Relaxed structures: C2/m HgCdO2(100) on Pnma SrGd2O4(001)

3 cells of HgCdO2(100) on 2 of SrGd2O4(001), with [010] along [010]; the film is strained by +3.7% and −0.4% in the plane and −1.9% along its normal. The learned potential PET-MAD placed the film on the substrate, for up to three pairs of terminations. DFT then relaxed up to 6 Å on each side of the interface, with the rest of the substrate held and the rest of the film rigid, and the same atoms of each slab alone.

The interface (24 Cd, 32 Gd, 24 Hg, 112 O and 16 Sr atoms), relaxed in r2SCAN+rVV10:
208
Lattice="3.4505 0 0 0 20.1085 0 0 0 60.48" pbc="T T F"
O 0.864 5.298 7.815
O 0.864 15.352 7.815
O 2.588 2.175 8.443
O 2.588 12.229 8.443
Sr 0.863 7.497 8.574
Sr 0.863 17.551 8.574
Gd 2.589 4.376 8.74
Gd 2.589 14.43 8.74
Gd 0.863 0.983 8.94
Gd 0.863 11.037 8.94
O 2.588 9.358 9.036
O 2.588 19.412 9.036
O 2.588 6.479 10.058
O 2.588 16.533 10.058
O 0.862 3.813 10.425
O 0.862 13.868 10.425
O 0.863 0.709 11.075
O 0.863 10.763 11.075
Gd 0.862 5.779 11.506
Gd 2.588 9.222 11.461
Gd 0.862 15.833 11.506
Gd 2.588 19.276 11.461
Sr 2.587 2.591 11.841
Sr 2.587 12.646 11.841
O 0.863 7.955 12.269
O 0.863 18.009 12.269
O 2.588 5.135 12.706
O 2.588 15.189 12.706
O 2.588 0.107 13.503
O 2.588 10.162 13.503
O 0.863 2.873 13.949
O 0.863 12.927 13.949
Sr 2.588 7.541 14.31
Sr 2.588 17.595 14.31
Gd 0.863 0.748 14.752
Gd 2.588 4.195 14.774
Gd 0.863 10.802 14.752
Gd 2.588 14.249 14.774
O 0.863 5.755 15.149
O 0.863 15.81 15.149
O 0.863 8.743 15.884
O 0.863 18.797 15.884
O 2.588 1.311 16.316
O 2.588 11.365 16.316
O 2.588 4.299 17.051
O 2.588 14.353 17.051
Gd 0.863 5.859 17.426
Gd 2.588 9.307 17.448
Gd 0.863 15.914 17.426
Gd 2.588 19.361 17.448
Sr 0.863 2.513 17.89
Sr 0.863 12.568 17.89
O 2.588 7.181 18.251
O 2.588 17.235 18.251
O 0.863 9.947 18.697
O 0.863 20.001 18.697
O 0.863 4.92 19.494
O 0.863 14.974 19.494
O 2.588 2.154 19.939
O 2.588 12.208 19.939
Sr 0.863 7.54 20.3
Sr 0.863 17.595 20.3
Gd 2.588 4.28 20.742
Gd 2.588 14.334 20.742
Gd 0.863 0.832 20.764
Gd 0.863 10.886 20.764
O 2.588 9.326 21.139
O 2.588 19.38 21.139
O 2.588 6.338 21.874
O 2.588 16.393 21.874
O 0.863 3.716 22.306
O 0.863 13.77 22.306
O 0.863 0.728 23.041
O 0.863 10.783 23.041
Gd 0.863 5.775 23.438
Gd 2.588 9.222 23.416
Gd 0.863 15.829 23.438
Gd 2.588 19.276 23.416
Sr 2.588 2.514 23.88
Sr 2.588 12.568 23.88
O 0.863 7.9 24.241
O 0.863 17.954 24.241
O 2.588 5.135 24.687
O 2.588 15.189 24.687
O 2.589 0.134 25.411
O 2.58 10.234 25.417
O 0.868 2.906 25.882
O 0.875 13.003 25.943
Sr 2.58 7.533 26.291
Sr 2.599 17.58 26.284
Gd 0.864 0.754 26.63
Gd 0.853 10.843 26.667
Gd 2.596 4.177 26.757
Gd 2.608 14.255 26.833
O 0.871 5.726 27.149
O 0.891 15.805 27.262
O 0.837 8.806 27.744
O 0.868 18.826 27.737
O 2.589 1.393 28.124
O 2.579 11.445 28.2
O 2.611 4.252 29.125
O 2.638 14.393 29.249
Gd 2.542 9.311 29.323
Gd 2.579 19.401 29.309
Gd 0.86 5.88 29.406
Gd 0.925 15.982 29.531
Sr 0.884 2.453 29.653
Sr 0.871 12.448 29.846
O 2.592 7.182 29.878
O 2.666 17.308 30.092
O 0.844 0.165 30.346
O 0.812 10.099 30.478
O 1.022 5.333 31.749
O 2.739 12.339 31.839
O 1.105 2.632 32.134
O 1.076 15.89 32.153
Hg 2.024 14.137 32.304
Cd 2.79 4.022 32.428
Hg 1.475 7.183 32.377
Cd 2.831 17.49 32.421
Cd 0.205 10.407 32.532
Hg 1.141 0.676 32.631
O 1.947 8.973 33.057
O 1.145 18.86 33.123
O 3.003 3.85 34.658
O 0.037 10.656 34.736
O 2.941 17.169 34.695
Cd 1.29 2.382 35.209
Cd 1.723 9.161 35.246
Hg 3.245 12.549 35.221
Cd 1.229 15.892 35.185
Hg 2.983 19.123 35.213
Hg 3.178 5.746 35.281
O 2.998 14.441 35.739
O 3.028 0.97 35.764
O 3.38 7.631 35.84
O 1.403 2.9 37.371
O 1.403 9.603 37.371
O 1.403 16.306 37.371
Cd 3.126 1.407 38.069
Hg 1.4 4.754 38.071
Cd 3.126 8.109 38.069
Hg 1.4 11.457 38.071
Cd 3.126 14.812 38.069
Hg 1.4 18.16 38.071
O 1.396 6.61 38.762
O 1.396 13.313 38.762
O 1.396 20.016 38.762
O 3.128 2.121 40.229
O 3.128 8.824 40.229
O 3.128 15.527 40.229
Cd 1.401 0.627 40.926
Hg 3.125 3.975 40.928
Cd 1.401 7.33 40.926
Hg 3.125 10.678 40.928
Cd 1.401 14.033 40.926
Hg 3.125 17.381 40.928
O 3.121 5.831 41.62
O 3.121 12.534 41.62
O 3.121 19.237 41.62
O 1.403 1.342 43.087
O 1.403 8.045 43.087
O 1.403 14.747 43.087
Hg 1.4 3.196 43.786
Cd 3.126 6.551 43.784
Hg 1.4 9.899 43.786
Cd 3.126 13.254 43.784
Hg 1.4 16.601 43.786
Cd 3.126 19.956 43.784
O 1.396 5.052 44.477
O 1.396 11.755 44.477
O 1.396 18.457 44.477
O 3.128 0.563 45.944
O 3.128 7.265 45.944
O 3.128 13.968 45.944
Hg 3.125 2.417 46.644
Cd 1.401 5.772 46.642
Hg 3.125 9.119 46.644
Cd 1.401 12.474 46.642
Hg 3.125 15.822 46.644
Cd 1.401 19.177 46.642
O 3.121 4.273 47.335
O 3.121 10.975 47.335
O 3.121 17.678 47.335
O 1.403 6.15 48.923
O 1.403 12.853 48.923
O 1.403 19.555 48.923
Hg 1.403 1.352 49.427
Hg 1.403 8.054 49.427
Hg 1.403 14.757 49.427
Cd 3.126 4.706 49.541
Cd 3.126 11.409 49.541
Cd 3.126 18.112 49.541
O 1.401 3.25 49.942
O 1.401 9.953 49.942
O 1.401 16.656 49.942
O 3.13 4.944 51.89
O 3.13 11.647 51.89
O 3.13 18.349 51.89
Cd 1.404 3.433 52.198
Cd 1.404 10.136 52.198
Cd 1.404 16.838 52.198
Hg 3.13 0.183 52.319
Hg 3.13 6.886 52.319
Hg 3.13 13.589 52.319
O 3.128 2.117 52.689
O 3.128 8.82 52.689
O 3.128 15.523 52.689

The strained slab of C2/m HgCdO2(100) alone (24 Cd, 24 Hg and 48 O atoms), relaxed in r2SCAN+rVV10:
96
Lattice="3.4505 0 0 0 20.1085 0 0 0 34.56" pbc="T T F"
O 1.434 4.941 6.944
O 1.434 11.644 6.944
O 1.434 18.347 6.944
Hg 1.435 0.17 7.333
Hg 1.435 6.873 7.333
Hg 1.435 13.576 7.333
Cd 3.159 3.624 7.438
Cd 3.159 10.327 7.438
Cd 3.159 17.029 7.438
O 1.434 2.118 7.752
O 1.434 8.821 7.752
O 1.434 15.524 7.752
O 3.16 3.804 9.691
O 3.16 10.507 9.691
O 3.16 17.21 9.691
Cd 1.434 2.352 10.106
Cd 1.434 9.055 10.106
Cd 1.434 15.758 10.106
Hg 3.16 5.706 10.214
Hg 3.16 12.409 10.214
Hg 3.16 19.112 10.214
O 3.159 0.915 10.718
O 3.159 7.618 10.718
O 3.159 14.321 10.718
O 1.436 2.799 12.302
O 1.436 9.502 12.302
O 1.436 16.205 12.302
Cd 3.159 1.306 12.999
Hg 1.433 4.653 13.001
Cd 3.159 8.008 12.999
Hg 1.433 11.356 13.001
Cd 3.159 14.711 12.999
Hg 1.433 18.059 13.001
O 1.429 6.51 13.693
O 1.429 13.212 13.693
O 1.429 19.915 13.693
O 3.161 2.02 15.159
O 3.161 8.723 15.159
O 3.161 15.426 15.159
Cd 1.434 0.526 15.857
Hg 3.158 3.874 15.859
Cd 1.434 7.229 15.857
Hg 3.158 10.577 15.859
Cd 1.434 13.932 15.857
Hg 3.158 17.28 15.859
O 3.155 5.73 16.55
O 3.155 12.433 16.55
O 3.155 19.136 16.55
O 1.436 1.241 18.017
O 1.436 7.944 18.017
O 1.436 14.646 18.017
Hg 1.433 3.095 18.716
Cd 3.159 6.45 18.714
Hg 1.433 9.798 18.716
Cd 3.159 13.153 18.714
Hg 1.433 16.5 18.716
Cd 3.159 19.855 18.714
O 1.429 4.951 19.408
O 1.429 11.654 19.408
O 1.429 18.357 19.408
O 3.161 0.462 20.875
O 3.161 7.165 20.875
O 3.161 13.867 20.875
Hg 3.158 2.316 21.574
Cd 1.434 5.671 21.572
Hg 3.158 9.018 21.574
Cd 1.434 12.374 21.572
Hg 3.158 15.721 21.574
Cd 1.434 19.076 21.572
O 3.155 4.172 22.266
O 3.155 10.874 22.266
O 3.155 17.577 22.266
O 1.436 6.049 23.853
O 1.436 12.752 23.853
O 1.436 19.455 23.853
Hg 1.436 1.251 24.358
Hg 1.436 7.953 24.358
Hg 1.436 14.656 24.358
Cd 3.16 4.605 24.472
Cd 3.16 11.308 24.472
Cd 3.16 18.011 24.472
O 1.434 3.149 24.872
O 1.434 9.852 24.872
O 1.434 16.555 24.872
O 3.163 4.843 26.82
O 3.163 11.546 26.82
O 3.163 18.249 26.82
Cd 1.437 3.332 27.129
Cd 1.437 10.035 27.129
Cd 1.437 16.738 27.129
Hg 3.163 0.082 27.249
Hg 3.163 6.785 27.249
Hg 3.163 13.488 27.249
O 3.161 2.016 27.619
O 3.161 8.719 27.619
O 3.161 15.422 27.619
